Relaxed point defects in BaO (Fm-3m)

Each is one defect in a periodic cell, named by the atoms that it adds and removes. Nearby atoms may have rearranged, and its site needn't be the most stable one. Unless it was free, the lattice is the bulk crystal's, which may come from another functional.

One interstitial Zn atom (Ba27O27Zn, charge +2), relaxed in r2SCAN:
55
Lattice="-8.316 0 8.316 0 8.316 8.316 -8.316 8.316 0" pbc="T T T"
O -2.722 2.702 2.699
O -5.607 5.592 2.709
Ba -0.022 2.766 2.756
Ba -2.796 5.527 2.763
O -8.327 8.306 2.772
Ba -5.554 8.309 2.756
Ba -2.793 2.769 5.518
O -8.258 5.534 5.526
Ba -5.548 5.528 5.517
Ba -0.023 5.532 5.522
O -5.55 8.243 5.529
Ba -8.327 8.309 5.515
O -11.102 8.373 5.525
O -8.397 11.08 5.524
O -5.614 2.703 5.593
O -2.725 5.595 5.587
Ba -10.871 5.766 5.754
Ba -5.789 10.859 5.753
O -5.554 5.533 8.248
O -11.102 11.081 8.235
O -8.327 2.78 8.299
Ba -5.555 2.765 8.283
Ba -8.323 5.521 8.305
Ba -2.789 5.533 8.287
O -13.855 8.307 8.304
Ba -11.114 8.31 8.302
O -8.33 8.308 8.295
Ba -5.544 8.303 8.304
O -2.799 8.303 8.303
Ba -0.014 8.311 8.296
Ba -8.329 11.091 8.302
Ba -2.793 11.086 8.296
O -8.329 13.837 8.299
Ba -5.552 13.847 8.298
O -11.1 5.536 8.369
O -5.556 11.079 8.37
Ba -10.882 10.866 10.843
Ba -5.76 5.736 10.865
O -8.383 5.534 11.074
O -11.1 8.246 11.077
Ba -8.326 8.303 11.082
Ba -2.788 8.311 11.071
O -5.551 8.361 11.08
O -8.264 11.079 11.07
Ba -5.549 11.087 11.078
Ba -8.323 13.848 11.072
O -13.637 11.294 11.323
O -11.312 13.621 11.316
Zn -12.466 12.454 12.488
O -11.304 11.291 13.642
O -13.633 13.623 13.644
Ba -11.109 8.315 13.835
O -8.323 8.303 13.827
Ba -5.554 8.309 13.838
Ba -8.33 11.084 13.834

One interstitial Zn atom (Ba27O27Zn), loosely relaxed in r2SCAN:
55
Lattice="-8.316 0 8.316 0 8.316 8.316 -8.316 8.316 0" pbc="T T T"
Ba -5.533 2.785 2.782
O -2.774 2.762 2.766
O -5.54 5.528 2.761
Ba -2.78 5.526 2.78
O -8.312 8.322 2.785
Ba -2.785 2.787 5.531
Ba -5.528 5.516 5.529
O -2.757 5.537 5.547
Ba -8.325 8.306 5.533
O -5.558 2.734 5.557
O -8.254 5.554 5.553
O -5.56 8.242 5.555
O -11.076 8.353 5.558
O -8.357 11.067 5.563
Ba -10.855 5.752 5.722
Ba -5.749 10.852 5.741
O -8.319 2.799 8.313
Ba -8.312 5.526 8.319
O -11.069 5.566 8.345
O -5.548 5.553 8.264
O -13.851 8.309 8.306
Ba -11.099 8.327 8.326
O -8.313 8.338 8.305
Ba -5.53 8.312 8.323
O -2.787 8.318 8.316
Ba 0.001 8.313 8.314
Ba -13.865 11.081 8.327
O -11.088 11.086 8.291
Ba -8.332 11.099 8.336
Ba -11.071 13.864 8.327
O -8.304 13.867 8.305
O -5.564 11.071 8.355
Ba -5.723 5.732 10.876
Ba -10.925 10.934 10.935
O -13.951 10.982 11.038
O -11.006 13.948 11.022
Ba -8.315 2.779 11.078
O -8.347 5.572 11.068
Ba -13.857 8.313 11.071
O -11.075 8.279 11.075
Ba -8.326 8.326 11.099
O -5.562 8.347 11.076
O -8.283 11.081 11.085
Ba -8.322 13.864 11.072
Ba -11.075 16.626 11.074
Zn -12.524 12.503 12.555
O -8.304 8.309 13.846
Ba -11.081 8.325 13.863
O -11.018 10.99 13.941
Ba -8.328 11.084 13.863
Ba -16.62 13.853 13.858
O -13.908 13.892 13.909
Ba -13.858 16.615 13.864
Ba -11.088 11.088 16.618
Ba -13.855 13.854 16.615
